Relaxed surfaces of Ta5Pt (C2/m)

Miller indices refer to the conventional cell with roughly a = 10.3 Å, b = 3.4 Å, c = 6.4 Å, beta = 108.6°. A slab's termination, or an adsorbate's site, needn't be the most stable one. Unless it was free, the lattice is the bulk crystal's, which may come from another functional.

A (001) slab with Pt beyond the crystal's formula (3 Pt and 10 Ta atoms), relaxed in r2SCAN:
13
Lattice="3.3754 0 0 -1.6877 5.1215 0 0 0 27.0128" pbc="T T F"
Pt 0 0.996 7.751
Ta 0 4.072 8.433
Ta 1.688 2.08 9.466
Ta 1.688 5.109 10.493
Ta 0 3.098 11.485
Ta 1.688 1.034 12.497
Pt 1.688 4.094 13.506
Ta 0 2.033 14.515
Ta 0 5.09 15.528
Ta 1.688 3.078 16.52
Ta 0 0.987 17.547
Ta 0 4.116 18.58
Pt 1.688 2.07 19.262

A (001) slab with Ta5 beyond the crystal's formula (1 Pt and 10 Ta atoms), relaxed in r2SCAN:
11
Lattice="3.3754 0 0 -1.6877 5.1215 0 0 0 24.9819" pbc="T T F"
Ta 0 4.213 7.608
Ta 1.688 2.134 8.396
Ta 0 0.039 9.466
Ta 0 3.108 10.441
Ta 1.688 1.045 11.496
Pt 1.688 4.094 12.491
Ta 0 2.021 13.486
Ta 0 5.08 14.54
Ta 1.688 3.027 15.516
Ta 0 0.932 16.586
Ta 0 3.975 17.374

A (001) slab with Ta7 beyond the crystal's formula (1 Pt and 12 Ta atoms), relaxed in r2SCAN:
13
Lattice="3.3754 0 0 -1.6877 5.1215 0 0 0 27.0128" pbc="T T F"
Ta 0 1.127 7.549
Ta 0 4.196 8.372
Ta 1.688 2.082 9.43
Ta 0 0.027 10.444
Ta 0 3.092 11.485
Ta 1.688 1.043 12.511
Pt 1.688 4.094 13.506
Ta 0 2.023 14.502
Ta 0 5.096 15.528
Ta 1.688 3.04 16.569
Ta 0 0.984 17.583
Ta 0 3.991 18.641
Ta 1.688 1.94 19.464

A (001) slab (2 Pt and 10 Ta atoms), relaxed in r2SCAN with the first 6 atoms held:
12
Lattice="3.3754 0 0 -1.6877 5.1215 0 0 0 25.9973" pbc="T T F"
Pt 0 0.987 6.498
Ta 0 4.064 7.18
Ta 1.688 2.071 8.211
Ta 1.688 5.103 9.24
Ta 0 3.091 10.234
Ta 1.688 1.039 11.241
Pt 1.688 4.095 12.269
Ta 0 2.026 13.248
Ta 0 5.093 14.302
Ta 1.688 3.039 15.283
Ta 0 0.955 16.345
Ta 0 3.996 17.138

A (001) slab with H added as an adsorbate (1 H, 6 Pt and 30 Ta atoms), relaxed in r2SCAN with the first 18 atoms held:
37
Lattice="-5.0631 5.1215 0 -5.0631 -5.1215 0 0 0 25.9973" pbc="T T F"
Pt -5.063 -4.135 6.498
Pt -6.751 0.987 6.498
Pt -3.375 0.987 6.498
Ta -8.439 -1.058 7.18
Ta -5.063 -1.058 7.18
Ta -1.688 -1.058 7.18
Ta -6.751 -3.05 8.211
Ta -3.375 -3.05 8.211
Ta -5.063 2.071 8.211
Ta -6.751 -0.019 9.24
Ta -3.375 -0.019 9.24
Ta -5.063 5.103 9.24
Ta -5.063 -2.031 10.234
Ta -6.751 3.091 10.234
Ta -3.375 3.091 10.234
Ta -8.439 1.039 11.241
Ta -5.063 1.039 11.241
Ta -1.688 1.039 11.241
Pt -6.751 -1.033 12.276
Pt -3.376 -1.028 12.272
Pt -5.063 4.093 12.272
Ta -5.062 -3.105 13.248
Ta -3.377 2.016 13.248
Ta -6.751 2.026 13.253
Ta -8.432 -0.035 14.309
Ta -5.07 -0.035 14.309
Ta -1.688 -0.03 14.31
Ta -6.751 -2.099 15.291
Ta -3.366 -2.101 15.274
Ta -5.072 3.021 15.274
Ta -5.052 -4.187 16.358
Ta -6.751 0.917 16.366
Ta -3.387 0.934 16.358
Ta -1.688 -1.151 17.138
Ta -8.441 -1.138 17.167
Ta -5.06 -1.138 17.167
H -6.751 -0.255 18.013

A (001) slab with H added as an adsorbate (1 H, 6 Pt and 30 Ta atoms), relaxed in r2SCAN with the first 18 atoms held:
37
Lattice="-5.0631 5.1215 0 -5.0631 -5.1215 0 0 0 25.9973" pbc="T T F"
Pt -5.063 -4.135 6.498
Pt -6.751 0.987 6.498
Pt -3.375 0.987 6.498
Ta -8.439 -1.058 7.18
Ta -5.063 -1.058 7.18
Ta -1.688 -1.058 7.18
Ta -6.751 -3.05 8.211
Ta -3.375 -3.05 8.211
Ta -5.063 2.071 8.211
Ta -6.751 -0.019 9.24
Ta -3.375 -0.019 9.24
Ta -5.063 5.103 9.24
Ta -5.063 -2.031 10.234
Ta -6.751 3.091 10.234
Ta -3.375 3.091 10.234
Ta -8.439 1.039 11.241
Ta -5.063 1.039 11.241
Ta -1.688 1.039 11.241
Pt -6.745 -1.03 12.265
Pt -3.375 -1.028 12.273
Pt -5.069 4.091 12.265
Ta -5.057 -3.103 13.248
Ta -6.757 2.019 13.248
Ta -3.375 2.016 13.245
Ta -8.439 -0.033 14.312
Ta -5.056 -0.026 14.312
Ta -1.695 -0.026 14.312
Ta -6.737 -2.085 15.255
Ta -3.375 -2.072 15.295
Ta -5.077 3.036 15.255
Ta -5.063 -4.175 16.338
Ta -6.751 0.946 16.338
Ta -3.375 1.011 16.472
Ta -5.075 -1.128 17.133
Ta -1.676 -1.128 17.133
Ta -8.439 -1.248 17.155
H -3.375 2.122 18.05

A (001) slab with H added as an adsorbate (1 H, 6 Pt and 30 Ta atoms), relaxed in r2SCAN with the first 18 atoms held:
37
Lattice="-5.0631 5.1215 0 -5.0631 -5.1215 0 0 0 25.9973" pbc="T T F"
Pt -5.063 -4.135 6.498
Pt -6.751 0.987 6.498
Pt -3.375 0.987 6.498
Ta -8.439 -1.058 7.18
Ta -5.063 -1.058 7.18
Ta -1.688 -1.058 7.18
Ta -6.751 -3.05 8.211
Ta -3.375 -3.05 8.211
Ta -5.063 2.071 8.211
Ta -6.751 -0.019 9.24
Ta -3.375 -0.019 9.24
Ta -5.063 5.103 9.24
Ta -5.063 -2.031 10.234
Ta -6.751 3.091 10.234
Ta -3.375 3.091 10.234
Ta -8.439 1.039 11.241
Ta -5.063 1.039 11.241
Ta -1.688 1.039 11.241
Pt -6.754 -1.031 12.273
Pt -3.375 -1.03 12.285
Pt -5.06 4.09 12.273
Ta -5.066 -3.103 13.242
Ta -6.748 2.019 13.242
Ta -3.375 2.017 13.249
Ta -8.439 -0.043 14.304
Ta -5.069 -0.03 14.308
Ta -1.682 -0.03 14.308
Ta -6.748 -2.101 15.287
Ta -3.375 -2.092 15.271
Ta -5.066 3.02 15.287
Ta -5.057 -4.204 16.361
Ta -6.757 0.918 16.361
Ta -3.375 0.925 16.363
H -3.375 -2.778 17.13
Ta -8.439 -1.159 17.153
Ta -5.077 -1.143 17.151
Ta -1.674 -1.143 17.151

A (310) slab (4 Pt and 20 Ta atoms), relaxed in r2SCAN:
24
Lattice="6.3956 0 0 1.6457 7.0112 0 0 0 21.9285" pbc="T T F"
Ta 3.222 4.525 7.46
Ta 6.497 4.556 7.451
Ta 1.653 6.895 7.521
Ta 4.866 6.876 7.518
Ta 1.659 2.202 7.576
Pt 4.81 2.17 7.666
Pt 4.829 4.508 9.699
Ta 3.197 2.223 9.826
Ta 6.449 2.252 9.785
Ta 1.645 4.581 9.775
Ta 3.259 6.888 9.804
Ta 6.433 6.859 9.83
Ta 1.592 2.322 12.144
Ta 4.845 2.351 12.102
Ta 3.254 4.726 12.098
Ta 6.428 4.697 12.124
Pt 3.213 0.065 12.229
Ta 1.646 7.003 12.153
Pt 3.232 2.403 14.262
Ta 6.382 2.372 14.353
Ta 1.638 4.69 14.408
Ta 4.821 4.708 14.411
Ta 1.544 0.018 14.477
Ta 4.819 0.049 14.469

A (310) slab with H added as an adsorbate (1 H, 4 Pt and 20 Ta atoms), relaxed in r2SCAN with the first 12 atoms held:
25
Lattice="6.3956 0 0 1.6457 7.0112 0 0 0 21.9285" pbc="T T F"
Ta 3.222 4.525 6.21
Ta 6.497 4.556 6.201
Ta 1.659 2.202 6.326
Ta 1.653 6.895 6.271
Ta 4.866 6.876 6.268
Pt 4.81 2.17 6.416
Pt 4.829 4.508 8.449
Ta 6.449 2.252 8.535
Ta 1.645 4.581 8.525
Ta 3.197 2.223 8.576
Ta 3.259 6.888 8.554
Ta 6.433 6.859 8.58
Ta 1.588 2.331 10.897
Ta 4.844 2.355 10.855
Ta 3.254 4.727 10.86
Ta 6.416 4.703 10.875
Ta 1.647 7.008 10.913
Pt 3.207 0.067 10.971
Pt 3.227 2.41 13.024
Ta 6.391 2.366 13.115
Ta 1.565 0.009 13.221
Ta 4.799 0.043 13.208
Ta 1.619 4.67 13.151
Ta 4.827 4.675 13.181
H 6.387 0.737 14.305

A (310) slab with H added as an adsorbate (1 H, 4 Pt and 20 Ta atoms), relaxed in r2SCAN with the first 12 atoms held:
25
Lattice="6.3956 0 0 1.6457 7.0112 0 0 0 21.9285" pbc="T T F"
Ta 3.222 4.525 6.21
Ta 6.497 4.556 6.201
Ta 1.659 2.202 6.326
Ta 1.653 6.895 6.271
Ta 4.866 6.876 6.268
Pt 4.81 2.17 6.416
Pt 4.829 4.508 8.449
Ta 6.449 2.252 8.535
Ta 1.645 4.581 8.525
Ta 3.197 2.223 8.576
Ta 3.259 6.888 8.554
Ta 6.433 6.859 8.58
Ta 1.583 2.332 10.894
Ta 4.841 2.354 10.851
Ta 3.251 4.72 10.866
Ta 6.42 4.7 10.864
Ta 1.652 7.003 10.901
Pt 3.214 0.078 10.968
Pt 3.213 2.377 13.015
Ta 6.375 2.382 13.104
Ta 1.57 0.008 13.222
Ta 4.81 0.046 13.193
Ta 1.612 4.673 13.185
Ta 4.829 4.703 13.192
H 3.179 5.393 14.311

A (20-1) slab (2 Pt and 10 Ta atoms), relaxed in r2SCAN with the first 6 atoms held:
12
Lattice="3.3754 0 0 1.6877 6.7884 0 0 0 21.7901" pbc="T T F"
Ta 3.375 0.016 6.276
Ta 1.688 2.286 6.277
Ta 3.375 4.563 6.284
Ta 1.688 0.02 8.521
Ta 3.375 2.293 8.484
Pt 1.688 4.551 8.502
Ta 1.688 2.264 10.788
Ta 3.375 4.556 10.832
Ta 1.688 6.749 10.801
Pt 3.375 2.25 12.874
Ta 1.688 0.005 13.033
Ta 1.688 4.506 13.059

A (20-1) slab (2 Pt and 10 Ta atoms), relaxed in r2SCAN with the first 6 atoms held:
12
Lattice="3.3754 0 0 1.6877 6.7884 0 0 0 21.7901" pbc="T T F"
Ta 1.688 0.01 6.277
Ta 1.688 4.512 6.256
Pt 3.375 2.258 6.426
Ta 0 0 8.503
Ta 1.688 2.265 8.521
Ta 3.375 4.523 8.485
Ta 1.688 0.014 10.803
Ta 3.375 2.31 10.821
Pt 1.688 4.551 10.788
Ta 3.375 0.023 13.033
Ta 1.688 2.295 13.028
Ta 3.375 4.567 13.019

A (20-1) slab with H added as an adsorbate (1 H, 4 Pt and 20 Ta atoms), relaxed in r2SCAN with the first 12 atoms held:
25
Lattice="6.7509 0 0 1.6877 6.7884 0 0 0 21.7901" pbc="T T F"
Ta 1.688 0.01 6.277
Ta 5.063 0.01 6.277
Ta 1.688 4.512 6.256
Ta 5.063 4.512 6.256
Pt 3.375 2.258 6.426
Pt 6.751 2.258 6.426
Ta 0 0 8.503
Ta 3.375 0 8.503
Ta 1.688 2.265 8.521
Ta 5.063 2.265 8.521
Ta 3.375 4.523 8.485
Ta 6.751 4.523 8.485
Ta 1.68 0.052 10.812
Ta 3.38 2.279 10.835
Ta 6.752 2.359 10.821
Pt 1.837 4.552 10.795
Pt 4.917 4.551 10.795
Ta 6.758 6.768 10.796
Ta 6.76 4.56 12.941
Ta 3.392 0.033 13.047
Ta 6.737 0.027 13.02
Ta 1.702 2.261 13.043
Ta 5.064 2.306 13.032
Ta 3.375 4.58 13.103
H 1.638 5.092 14.091

A (20-1) slab with H added as an adsorbate (1 H, 4 Pt and 20 Ta atoms), relaxed in r2SCAN with the first 12 atoms held:
25
Lattice="6.7509 0 0 1.6877 6.7884 0 0 0 21.7901" pbc="T T F"
Ta 3.375 0.016 6.276
Ta 6.751 0.016 6.276
Ta 1.688 2.286 6.277
Ta 5.063 2.286 6.277
Ta 3.375 4.563 6.284
Ta 6.751 4.563 6.284
Ta 1.688 0.02 8.521
Ta 5.063 0.02 8.521
Ta 3.375 2.293 8.484
Ta 6.751 2.293 8.484
Pt 1.688 4.551 8.502
Pt 5.063 4.551 8.502
Ta 1.685 2.263 10.79
Ta 5.065 2.274 10.772
Ta 6.751 4.547 10.838
Ta 3.375 4.555 10.817
Ta 1.681 6.745 10.802
Ta 5.069 6.747 10.808
Pt 6.727 2.21 12.87
Pt 3.398 2.254 12.861
Ta 3.376 6.783 13.03
Ta 1.713 4.482 13.085
Ta 5.041 4.485 13.09
Ta 6.751 6.785 13.057
H 6.751 5.137 14.096

A (20-1) slab with H added as an adsorbate (1 H, 4 Pt and 20 Ta atoms), relaxed in r2SCAN with the first 12 atoms held:
25
Lattice="6.7509 0 0 1.6877 6.7884 0 0 0 21.7901" pbc="T T F"
Ta 1.688 0.01 6.277
Ta 5.063 0.01 6.277
Ta 1.688 4.512 6.256
Ta 5.063 4.512 6.256
Pt 3.375 2.258 6.426
Pt 6.751 2.258 6.426
Ta 0 0 8.503
Ta 3.375 0 8.503
Ta 1.688 2.265 8.521
Ta 5.063 2.265 8.521
Ta 3.375 4.523 8.485
Ta 6.751 4.523 8.485
Ta 5.059 0.044 10.803
Ta 3.373 2.343 10.818
Ta 6.755 2.268 10.819
Pt 1.534 4.548 10.813
Pt 5.212 4.551 10.792
Ta 3.381 6.755 10.807
Ta 3.395 4.533 12.923
Ta 1.664 2.305 13.015
Ta 5.083 2.273 13.04
Ta 0.01 0.022 13.081
Ta 3.367 0.036 13.063
Ta 6.72 4.58 13.107
H 1.686 0.636 14.107
